Relaxed structures: Cs3Na3As2

In Cs3Na3As2, a fraction x of the Na atoms was replaced by K. Every composition used one cell of 8 atoms with 3 of these sites, and the atoms and the lattice relaxed.

Cs3Na3As2 (R-3m), relaxed in PBEsol (VASP):
{"group": "R-3m", "cell": {"a": 6.621, "c": 24.701}, "sites": [["As", "6c", 0, 0, 0.252], ["Cs", "3a", 0, 0, 0], ["Cs", "6c", 0, 0, 0.3942], ["Na", "9d", 0, 0.5, 0.5]]}

Cs3KNa2As2 (C2/m), unstable to distortion according to a learned potential, relaxed in PBEsol (VASP):
{"group": "C2/m", "cell": {"a": 12.028, "b": 6.476, "c": 9.333, "beta": 113.44}, "sites": [["As", "4i", 0.2178, 0.5, 0.2375], ["Cs", "2a", 0, 0, 0], ["Cs", "4i", 0.123, 0.5, 0.8305], ["K", "2c", 0, 0, 0.5], ["Na", "4f", 0.25, 0.25, 0.5]]}

Cs3K2NaAs2 (C2/m), unstable to distortion according to a learned potential, relaxed in PBEsol (VASP):
{"group": "C2/m", "cell": {"a": 11.248, "b": 7.315, "c": 9.602, "beta": 113.13}, "sites": [["As", "4i", 0.2224, 0, 0.7688], ["Cs", "2a", 0, 0, 0], ["Cs", "4i", 0.0994, 0.5, 0.8411], ["K", "4f", 0.25, 0.25, 0.5], ["Na", "2c", 0, 0, 0.5]]}

Cs3K3As2 (R-3m), unstable to distortion according to a learned potential, relaxed in PBEsol (VASP):
{"group": "R-3m", "cell": {"a": 7.132, "c": 27.196}, "sites": [["As", "6c", 0, 0, 0.2578], ["Cs", "3a", 0, 0, 0], ["Cs", "6c", 0, 0, 0.3847], ["K", "9d", 0, 0.5, 0.5]]}
